Relaxed structures: amorphous Si0.8Sc0.2O1.38N0.35 on 4H-SiC

The learned potential PET-MAD made the insulator by melting and quenching. DFT then relaxed each cell, the stacks only partly.

A periodic stack with two interfaces, and hydrogen caps where the channel is cut (C120H24N16O64Sc8Si152), relaxed in r2SCAN:
384
Lattice="9.2284 5.328 0 -9.2284 5.328 0 0 0 45.0226" pbc="T T T"
Si -1.505 2.593 0.011
Si -9.181 5.324 -0.002
Si -3.103 5.383 -0.003
Si 0.009 5.365 0.036
Si -1.484 8.007 0.005
Si -6.136 5.326 0.052
Si 6.137 5.364 0.061
Si 1.574 8.008 0.078
C -1.54 4.432 0.539
C 1.548 4.421 0.534
C 0.062 1.778 0.605
C 3.112 1.799 0.571
C 7.708 4.462 0.58
C -3.041 7.145 0.608
C 3.143 7.127 0.551
C -3.06 1.798 0.686
C -7.668 4.441 0.686
C -4.602 4.47 0.652
C 4.62 4.452 0.688
C 0.026 7.121 0.712
Si -3.079 1.78 2.531
Si 0.018 1.778 2.495
Si 3.079 1.785 2.485
Si -7.689 4.439 2.537
Si -4.614 4.439 2.52
Si -1.542 4.434 2.483
Si 1.541 4.425 2.476
Si 4.614 4.441 2.534
Si 7.696 4.443 2.5
Si -3.071 7.113 2.506
Si 0.002 7.108 2.548
Si 3.097 7.108 2.486
C -1.538 0.888 3.142
C 1.538 0.888 3.142
C -6.152 3.552 3.142
C -3.076 3.552 3.142
C 0 3.552 3.142
C 3.076 3.552 3.142
C 6.152 3.552 3.142
C -4.614 6.216 3.142
C -1.538 6.216 3.142
C 1.538 6.216 3.142
C 4.614 6.216 3.142
C 0 8.88 3.142
Si -1.538 0.888 5.036
Si 1.538 0.888 5.036
Si -6.152 3.552 5.036
Si -3.076 3.552 5.036
Si 0 3.552 5.036
Si 3.076 3.552 5.036
Si 6.152 3.552 5.036
Si -4.614 6.216 5.036
Si -1.538 6.216 5.036
Si 1.538 6.216 5.036
Si 4.614 6.216 5.036
Si 0 8.88 5.036
C -3.076 1.776 5.666
C 0 1.776 5.666
C 3.076 1.776 5.666
C -7.69 4.44 5.666
C -4.614 4.44 5.666
C -1.538 4.44 5.666
C 1.538 4.44 5.666
C 4.614 4.44 5.666
C 7.69 4.44 5.666
C -3.076 7.104 5.666
C 0 7.104 5.666
C 3.076 7.104 5.666
Si -3.076 1.776 7.554
Si 0 1.776 7.554
Si 3.076 1.776 7.554
Si -7.69 4.44 7.554
Si -4.614 4.44 7.554
Si -1.538 4.44 7.554
Si 1.538 4.44 7.554
Si 4.614 4.44 7.554
Si 7.69 4.44 7.554
Si -3.076 7.104 7.554
Si 0 7.104 7.554
Si 3.076 7.104 7.554
C 0 0 8.178
C -4.614 2.664 8.178
C -1.538 2.664 8.178
C 1.538 2.664 8.178
C 4.614 2.664 8.178
C -6.152 5.328 8.178
C -3.076 5.328 8.178
C 0 5.328 8.178
C 3.076 5.328 8.178
C 6.152 5.328 8.178
C -1.538 7.992 8.178
C 1.538 7.992 8.178
Si 0 0 10.071
Si -4.614 2.664 10.071
Si -1.538 2.664 10.071
Si 1.538 2.664 10.071
Si 4.614 2.664 10.071
Si -6.152 5.328 10.071
Si -3.076 5.328 10.071
Si 0 5.328 10.071
Si 3.076 5.328 10.071
Si 6.152 5.328 10.071
Si -1.538 7.992 10.071
Si 1.538 7.992 10.071
C -3.076 1.776 10.702
C 0 1.776 10.702
C 3.076 1.776 10.702
C -7.69 4.44 10.702
C -4.614 4.44 10.702
C -1.538 4.44 10.702
C 1.538 4.44 10.702
C 4.614 4.44 10.702
C 7.69 4.44 10.702
C -3.076 7.104 10.702
C 0 7.104 10.702
C 3.076 7.104 10.702
H -3.076 1.776 11.772
H 0 1.776 11.772
H 3.076 1.776 11.772
H -7.69 4.44 11.772
H -4.614 4.44 11.772
H -1.538 4.44 11.772
H 1.538 4.44 11.772
H 4.614 4.44 11.772
H 7.69 4.44 11.772
H -3.076 7.104 11.772
H 0 7.104 11.772
H 3.076 7.104 11.772
H -3.076 1.776 15.632
H 0 1.776 15.632
H 3.076 1.776 15.632
H -7.69 4.44 15.632
H -4.614 4.44 15.632
H -1.538 4.44 15.632
H 1.538 4.44 15.632
H 4.614 4.44 15.632
H 7.69 4.44 15.632
H -3.076 7.104 15.632
H 0 7.104 15.632
H 3.076 7.104 15.632
C -3.076 1.776 16.702
C 0 1.776 16.702
C 3.076 1.776 16.702
C -7.69 4.44 16.702
C -4.614 4.44 16.702
C -1.538 4.44 16.702
C 1.538 4.44 16.702
C 4.614 4.44 16.702
C 7.69 4.44 16.702
C -3.076 7.104 16.702
C 0 7.104 16.702
C 3.076 7.104 16.702
Si 0 0 17.333
Si -4.614 2.664 17.333
Si -1.538 2.664 17.333
Si 1.538 2.664 17.333
Si 4.614 2.664 17.333
Si -6.152 5.328 17.333
Si -3.076 5.328 17.333
Si 0 5.328 17.333
Si 3.076 5.328 17.333
Si 6.152 5.328 17.333
Si -1.538 7.992 17.333
Si 1.538 7.992 17.333
C 0 0 19.227
C -4.614 2.664 19.227
C -1.538 2.664 19.227
C 1.538 2.664 19.227
C 4.614 2.664 19.227
C -6.152 5.328 19.227
C -3.076 5.328 19.227
C 0 5.328 19.227
C 3.076 5.328 19.227
C 6.152 5.328 19.227
C -1.538 7.992 19.227
C 1.538 7.992 19.227
Si -3.076 1.776 19.85
Si 0 1.776 19.85
Si 3.076 1.776 19.85
Si -7.69 4.44 19.85
Si -4.614 4.44 19.85
Si -1.538 4.44 19.85
Si 1.538 4.44 19.85
Si 4.614 4.44 19.85
Si 7.69 4.44 19.85
Si -3.076 7.104 19.85
Si 0 7.104 19.85
Si 3.076 7.104 19.85
C -3.076 1.776 21.738
C 0 1.776 21.738
C 3.076 1.776 21.738
C -7.69 4.44 21.738
C -4.614 4.44 21.738
C -1.538 4.44 21.738
C 1.538 4.44 21.738
C 4.614 4.44 21.738
C 7.69 4.44 21.738
C -3.076 7.104 21.738
C 0 7.104 21.738
C 3.076 7.104 21.738
Si -1.538 0.888 22.369
Si 1.538 0.888 22.369
Si -6.152 3.552 22.369
Si -3.076 3.552 22.369
Si 0 3.552 22.369
Si 3.076 3.552 22.369
Si 6.152 3.552 22.369
Si -4.614 6.216 22.369
Si -1.538 6.216 22.369
Si 1.538 6.216 22.369
Si 4.614 6.216 22.369
Si 0 8.88 22.369
C -1.538 0.888 24.262
C 1.538 0.888 24.262
C -6.152 3.552 24.262
C -3.076 3.552 24.262
C 0 3.552 24.262
C 3.076 3.552 24.262
C 6.152 3.552 24.262
C -4.614 6.216 24.262
C -1.538 6.216 24.262
C 1.538 6.216 24.262
C 4.614 6.216 24.262
C 0 8.88 24.262
Si -3.071 1.772 24.914
Si -0.006 1.78 24.936
Si -4.627 4.434 24.912
Si -1.54 4.439 24.896
Si 1.53 4.432 24.863
Si 4.618 4.442 24.851
Si 7.686 4.441 24.905
Si -6.161 7.087 24.884
Si -3.078 7.096 24.877
Si -0.003 7.104 24.89
Si 3.071 7.107 24.876
Si 1.533 9.766 24.874
C 1.508 4.416 26.733
C 4.598 4.431 26.706
C 1.503 9.759 26.727
C -4.661 4.41 26.831
C -1.552 4.448 26.796
C 7.662 4.434 26.802
C -6.183 7.053 26.781
C -3.103 7.075 26.769
C -0.021 7.095 26.788
C 3.043 7.096 26.763
C 6.154 7.09 26.817
C -0.023 1.786 26.938
Si 3.045 5.314 27.246
Si -4.644 7.97 27.263
Si 1.565 2.669 27.441
Si -3.121 5.302 27.391
Si 0.005 5.327 27.381
Si 6.116 5.304 27.449
Si 4.59 7.937 27.447
Si -1.569 7.974 27.414
Si 1.508 7.996 27.371
Si -0.023 10.614 27.431
Si -1.592 2.703 27.498
Si -6.223 5.273 27.463
O 4.477 2.765 28.925
O 3.053 5.153 28.908
O -3.149 5.195 29.04
O 0.148 5.303 29.014
O 4.591 7.74 29.039
O -1.702 7.948 29.017
O 1.5 8.16 29.01
O 1.893 2.84 29.077
O -6.503 5.138 29.114
O 5.961 5.184 29.085
O 0.116 10.426 29.066
O -1.735 2.967 29.165
Si 3.208 3.627 29.624
Si 1.411 9.638 29.726
Si -2.483 4.131 30.041
Sc -3.075 8.657 30.164
Sc 4.358 6.189 30.275
Si 0.113 5.37 30.612
O 3.939 4.135 30.937
O -1.435 4.995 31.026
O 0.411 6.814 31.2
O -3.324 3.638 31.338
O 0.992 4.227 31.346
O -3.498 7.17 31.397
N 1.128 9.424 31.433
O 3.681 7.529 31.68
N 0.822 1.438 31.827
N 5.901 6.244 31.968
O -1.489 8.594 31.979
Si 0.149 8.142 32.089
Si -4.091 2.464 32.214
Si 0.77 2.998 32.445
Si -7.75 5.403 32.526
Sc -1.208 0.977 32.607
Si -2.825 7.756 32.712
O -0.899 2.968 32.794
O 5.51 3.677 33.247
Sc -2.022 4.584 33.164
O -6.353 5.544 33.272
Si 5.534 5.286 33.396
O 0.327 7.829 33.634
O -3.675 3.177 33.679
O -8.935 5.216 33.847
N 1.637 3.281 33.876
N -2.456 6.579 33.876
O 4.123 5.766 34.043
N 6.886 5.735 34.287
O -0.447 4.903 34.521
Sc 2.696 1.62 34.657
Si 1.081 4.386 35.023
O 1.725 5.998 35.082
Sc -0.487 6.865 35.142
Si -4.068 3.252 35.308
Si 3.301 6.358 35.302
Si -3.402 6.463 35.358
O -4.793 7.21 35.352
O 3.649 7.974 35.414
Si 0.227 10.505 35.507
O -3.642 4.795 35.575
Si 6.849 6.115 35.894
O -7.623 5.846 36.002
O -0.466 9.108 36.098
O -0.765 1.026 36.208
O -3.117 2.233 36.158
N -2.322 7.186 36.437
N 1.283 3.853 36.602
O 3.782 5.605 36.632
N 6.337 4.784 36.899
Si -1.877 8.731 37.036
O -0.565 5.788 37.25
Sc 0.694 1.933 37.568
Si 4.821 5.005 37.721
Si 0.581 4.752 37.878
Si -1.823 6.456 38.251
O 4.192 3.74 38.5
O -3.316 5.768 38.514
O -1.569 8.116 38.514
O -0.192 3.482 38.62
O 0.79 0.527 38.77
O 5.104 6.175 38.774
O -5.878 5.634 39.028
N 1.792 8.713 39.046
N 1.388 5.791 39.081
Si -7.311 4.969 39.545
Si 2.205 7.259 39.511
Si -4.44 5.846 39.728
O -1.21 5.768 39.678
Si 4.03 3.331 40.108
O -4.296 7.348 40.325
Sc -1.474 2.968 40.36
Si 0.229 5.721 40.396
Si 4.892 6.219 40.393
O 2.491 2.963 40.46
O 3.432 6.984 40.506
O 0.048 2.009 40.997
N 4.612 4.625 41.049
O -4.384 4.817 40.981
N 6.227 6.974 41.026
O -7.426 5.307 41.157
O 0.571 4.452 41.298
O 0.381 7.073 41.276
Si 1.218 2.969 41.518
O -2.086 4.116 41.752
Si -3.558 4.375 42.33
Si -2.952 1.715 42.713
Si -7.602 5.856 42.659
Si 4.629 4.521 42.761
Si 0.126 7.184 42.877
N 1.637 2.302 43.059
N -4.087 2.954 43.247
O 4.745 3.007 43.375
O 3.222 5.146 43.37
O -8.942 5.278 43.395
O -6.285 5.278 43.448
N 5.889 5.5 43.377
O -3.384 5.569 43.422
O -1.231 7.936 43.384
O -1.548 2.16 43.452
O 0.034 5.663 43.453
O 1.431 7.94 43.464
Si 1.579 2.627 44.836
Si -4.515 2.749 44.945
Si 4.657 2.712 45.008
Si 3.101 5.328 45.009

A periodic stack with two interfaces, and hydrogen caps where the channel is cut (C120H24N16O64Sc8Si152), relaxed in r2SCAN:
384
Lattice="9.2284 5.328 0 -9.2284 5.328 0 0 0 45.8795" pbc="T T T"
Si -0.035 0.034 0.014
Si 4.536 2.619 0.018
Si -6.207 5.3 0.042
Si 3.071 5.348 0.002
Si -0.017 5.353 0.037
Si -1.466 8.045 0.004
Si -1.542 2.676 0.094
C -3.073 7.134 0.541
C -4.608 4.446 0.552
C 1.524 4.434 0.57
C 4.6 4.414 0.567
C 7.67 4.466 0.624
C 6.137 7.088 0.575
C 1.489 9.762 0.624
C -0.016 1.788 0.695
C 3.025 1.76 0.678
C -1.557 4.456 0.651
C -0.009 7.102 0.671
C 3.075 7.099 0.7
Si 0.004 1.775 2.543
Si 3.06 1.775 2.534
Si -4.61 4.438 2.49
Si -1.545 4.446 2.528
Si 1.537 4.438 2.497
Si 4.615 4.436 2.488
Si 7.686 4.447 2.508
Si -3.073 7.111 2.487
Si 0.002 7.104 2.525
Si 3.075 7.103 2.53
Si 6.146 7.094 2.493
Si 1.525 9.765 2.507
C -1.538 0.888 3.142
C 1.538 0.888 3.142
C -6.152 3.552 3.142
C -3.076 3.552 3.142
C 0 3.552 3.142
C 3.076 3.552 3.142
C 6.152 3.552 3.142
C -4.614 6.216 3.142
C -1.538 6.216 3.142
C 1.538 6.216 3.142
C 4.614 6.216 3.142
C 0 8.88 3.142
Si -1.538 0.888 5.036
Si 1.538 0.888 5.036
Si -6.152 3.552 5.036
Si -3.076 3.552 5.036
Si 0 3.552 5.036
Si 3.076 3.552 5.036
Si 6.152 3.552 5.036
Si -4.614 6.216 5.036
Si -1.538 6.216 5.036
Si 1.538 6.216 5.036
Si 4.614 6.216 5.036
Si 0 8.88 5.036
C -3.076 1.776 5.666
C 0 1.776 5.666
C 3.076 1.776 5.666
C -7.69 4.44 5.666
C -4.614 4.44 5.666
C -1.538 4.44 5.666
C 1.538 4.44 5.666
C 4.614 4.44 5.666
C 7.69 4.44 5.666
C -3.076 7.104 5.666
C 0 7.104 5.666
C 3.076 7.104 5.666
Si -3.076 1.776 7.554
Si 0 1.776 7.554
Si 3.076 1.776 7.554
Si -7.69 4.44 7.554
Si -4.614 4.44 7.554
Si -1.538 4.44 7.554
Si 1.538 4.44 7.554
Si 4.614 4.44 7.554
Si 7.69 4.44 7.554
Si -3.076 7.104 7.554
Si 0 7.104 7.554
Si 3.076 7.104 7.554
C 0 0 8.178
C -4.614 2.664 8.178
C -1.538 2.664 8.178
C 1.538 2.664 8.178
C 4.614 2.664 8.178
C -6.152 5.328 8.178
C -3.076 5.328 8.178
C 0 5.328 8.178
C 3.076 5.328 8.178
C 6.152 5.328 8.178
C -1.538 7.992 8.178
C 1.538 7.992 8.178
Si 0 0 10.071
Si -4.614 2.664 10.071
Si -1.538 2.664 10.071
Si 1.538 2.664 10.071
Si 4.614 2.664 10.071
Si -6.152 5.328 10.071
Si -3.076 5.328 10.071
Si 0 5.328 10.071
Si 3.076 5.328 10.071
Si 6.152 5.328 10.071
Si -1.538 7.992 10.071
Si 1.538 7.992 10.071
C -3.076 1.776 10.702
C 0 1.776 10.702
C 3.076 1.776 10.702
C -7.69 4.44 10.702
C -4.614 4.44 10.702
C -1.538 4.44 10.702
C 1.538 4.44 10.702
C 4.614 4.44 10.702
C 7.69 4.44 10.702
C -3.076 7.104 10.702
C 0 7.104 10.702
C 3.076 7.104 10.702
H -3.076 1.776 11.772
H 0 1.776 11.772
H 3.076 1.776 11.772
H -7.69 4.44 11.772
H -4.614 4.44 11.772
H -1.538 4.44 11.772
H 1.538 4.44 11.772
H 4.614 4.44 11.772
H 7.69 4.44 11.772
H -3.076 7.104 11.772
H 0 7.104 11.772
H 3.076 7.104 11.772
H -3.076 1.776 15.632
H 0 1.776 15.632
H 3.076 1.776 15.632
H -7.69 4.44 15.632
H -4.614 4.44 15.632
H -1.538 4.44 15.632
H 1.538 4.44 15.632
H 4.614 4.44 15.632
H 7.69 4.44 15.632
H -3.076 7.104 15.632
H 0 7.104 15.632
H 3.076 7.104 15.632
C -3.076 1.776 16.702
C 0 1.776 16.702
C 3.076 1.776 16.702
C -7.69 4.44 16.702
C -4.614 4.44 16.702
C -1.538 4.44 16.702
C 1.538 4.44 16.702
C 4.614 4.44 16.702
C 7.69 4.44 16.702
C -3.076 7.104 16.702
C 0 7.104 16.702
C 3.076 7.104 16.702
Si 0 0 17.333
Si -4.614 2.664 17.333
Si -1.538 2.664 17.333
Si 1.538 2.664 17.333
Si 4.614 2.664 17.333
Si -6.152 5.328 17.333
Si -3.076 5.328 17.333
Si 0 5.328 17.333
Si 3.076 5.328 17.333
Si 6.152 5.328 17.333
Si -1.538 7.992 17.333
Si 1.538 7.992 17.333
C 0 0 19.227
C -4.614 2.664 19.227
C -1.538 2.664 19.227
C 1.538 2.664 19.227
C 4.614 2.664 19.227
C -6.152 5.328 19.227
C -3.076 5.328 19.227
C 0 5.328 19.227
C 3.076 5.328 19.227
C 6.152 5.328 19.227
C -1.538 7.992 19.227
C 1.538 7.992 19.227
Si -3.076 1.776 19.85
Si 0 1.776 19.85
Si 3.076 1.776 19.85
Si -7.69 4.44 19.85
Si -4.614 4.44 19.85
Si -1.538 4.44 19.85
Si 1.538 4.44 19.85
Si 4.614 4.44 19.85
Si 7.69 4.44 19.85
Si -3.076 7.104 19.85
Si 0 7.104 19.85
Si 3.076 7.104 19.85
C -3.076 1.776 21.738
C 0 1.776 21.738
C 3.076 1.776 21.738
C -7.69 4.44 21.738
C -4.614 4.44 21.738
C -1.538 4.44 21.738
C 1.538 4.44 21.738
C 4.614 4.44 21.738
C 7.69 4.44 21.738
C -3.076 7.104 21.738
C 0 7.104 21.738
C 3.076 7.104 21.738
Si -1.538 0.888 22.369
Si 1.538 0.888 22.369
Si -6.152 3.552 22.369
Si -3.076 3.552 22.369
Si 0 3.552 22.369
Si 3.076 3.552 22.369
Si 6.152 3.552 22.369
Si -4.614 6.216 22.369
Si -1.538 6.216 22.369
Si 1.538 6.216 22.369
Si 4.614 6.216 22.369
Si 0 8.88 22.369
C -1.538 0.888 24.262
C 1.538 0.888 24.262
C -6.152 3.552 24.262
C -3.076 3.552 24.262
C 0 3.552 24.262
C 3.076 3.552 24.262
C 6.152 3.552 24.262
C -4.614 6.216 24.262
C -1.538 6.216 24.262
C 1.538 6.216 24.262
C 4.614 6.216 24.262
C 0 8.88 24.262
Si -3.072 7.103 24.848
Si -3.081 1.788 24.886
Si 0.002 1.778 24.925
Si -7.685 4.442 24.898
Si -4.622 4.449 24.867
Si -1.531 4.431 24.895
Si 4.612 4.44 24.869
Si -6.15 7.097 24.9
Si 0.004 7.09 24.874
Si 3.069 7.1 24.892
Si -1.528 9.763 24.868
Si 1.553 4.44 24.95
C 4.639 4.439 26.74
C -4.625 4.471 26.726
C -3.062 7.1 26.693
C 0.018 7.062 26.721
C -1.506 9.757 26.749
C -3.098 1.797 26.785
C -7.671 4.446 26.804
C -1.514 4.41 26.775
C -6.131 7.097 26.796
C 3.067 7.108 26.796
C 0.007 1.781 26.902
C 1.599 4.434 26.944
Si -4.653 2.734 27.348
Si -3.066 5.328 27.295
Si 6.186 5.32 27.287
Si -1.526 7.937 27.333
Si -4.564 7.984 27.316
Si 1.506 7.973 27.369
Si 0.011 10.633 27.389
Si 1.603 2.631 27.52
Si -1.576 2.667 27.465
Si -6.126 5.339 27.484
Si 0.006 5.313 27.487
Si 3.182 5.364 27.483
O 6.233 5.337 28.915
O -3.082 5.369 28.893
O -4.487 8.016 28.935
O -4.847 2.957 28.954
N -1.448 7.859 29.02
O 1.298 8.058 29.016
O -1.712 2.599 29.128
O -0.133 5.317 29.095
O 3.605 5.549 29.116
O -0.008 10.362 29.118
O 1.757 2.382 29.157
N -6.116 5.351 29.265
Si -0.109 8.578 29.662
Si 5.015 5.609 29.94
Sc -1.743 6.01 30.039
Si -5.323 4.016 30.09
Si -6.729 6.704 30.241
Si -4.219 8.015 30.511
Si -2.163 2.17 30.616
Si -0.048 0.036 30.842
O 5.524 6.936 30.776
O 5.107 4.314 30.945
O -4.148 4.506 31.072
O -1.391 0.851 31.181
O 2.94 8.515 31.158
N -2.939 7.274 31.343
N -5.569 7.394 31.319
N -0.302 9.084 31.252
N 1.324 0.82 31.374
O -1.571 3.375 31.597
Sc -2.26 9.005 32.279
Sc -4.19 5.927 32.41
Si 2.893 8.655 32.763
O -6.176 4.954 33.103
Si -7.531 6.016 33.084
Si -1.527 3.618 33.208
O 1.488 8.023 33.309
Sc 3.827 3.24 33.424
O -2.926 4.528 33.492
O 5.48 4.472 33.546
O 2.207 2.086 33.686
O -0.116 4.255 33.717
N 4.122 7.841 33.717
N -8.795 5.168 33.873
N -1.457 8.091 33.943
O -2.234 2.361 34.022
Si 0.153 8.721 34.04
O 2.551 5.377 34.061
O -4.055 7.153 34.081
Si -3.64 3.22 34.348
Si 1.015 4.934 34.742
Si 3.444 6.645 34.783
Si -2.698 7.401 35.07
Sc 6.431 4.967 35.308
O 0.382 6.274 35.34
Si -8.902 5.227 35.661
N 0.448 8.846 35.729
O -3.795 3.71 35.842
O 4.74 6.128 35.751
O 1.51 3.953 35.899
O -2.486 6.005 35.913
O 8.086 5.723 36.014
O -3.084 8.58 36.091
N 2.692 7.219 36.204
O -7.619 5.894 36.361
Si 1.005 7.433 36.369
Si -2.962 4.733 36.877
Si 3.884 6.498 37.247
O -1.616 3.878 37.27
Si 2.08 4.038 37.458
O 2.729 2.597 37.682
O 3.284 5.07 37.689
Si 1.748 1.303 37.814
O 0.558 7.18 37.871
O 0.248 1.94 37.971
O -3.943 5.041 38.083
Si -0.524 3.31 38.349
N 0.758 4.485 38.444
O 4.676 7.125 38.435
O -6.838 5.715 38.931
Si 0.459 6.061 39.032
O -1.083 6.102 39.527
O -1.208 2.999 39.738
Sc -5.146 5.082 39.669
O 1.504 6.551 40.153
O 3.065 8.716 40.312
Sc 4.682 7.107 40.536
O -3.5 5.987 40.711
Si -1.886 5.883 40.899
O -3.303 3.097 41.112
Si 1.96 7.817 41.091
Si -1.695 3.005 41.276
O 5.757 5.903 41.522
O 0.659 8.447 41.775
N -1.334 4.55 41.863
O -0.74 1.911 42.071
O -5.893 6.677 42.078
O 3.045 7.026 42.073
O 5.355 3.515 42.225
O -1.448 9.71 42.219
N -1.554 6.918 42.251
Sc -3.928 7.03 42.493
Si 6.238 4.803 42.555
Si -0.707 8.366 42.707
Si -1.386 5.477 43.272
Si -0.187 1.805 43.598
Si -6.392 6.879 43.577
Si 2.996 7.087 43.724
N 1.411 2.377 44.079
O 6.144 5.24 44.148
O -2.822 5.467 44.151
N 1.616 7.839 44.207
O 4.402 7.821 44.239
O -0.175 0.298 44.258
O -1.325 2.715 44.349
O -6.288 5.416 44.295
O -0.15 5.354 44.273
O 3.131 5.521 44.253
O -5.022 7.66 44.276
O -1.172 8.209 44.29
Si -3.052 5.349 45.844
Si 6.138 5.303 45.779
Si 1.492 2.64 45.868
Si 1.529 7.969 45.853
Si 4.58 7.966 45.866
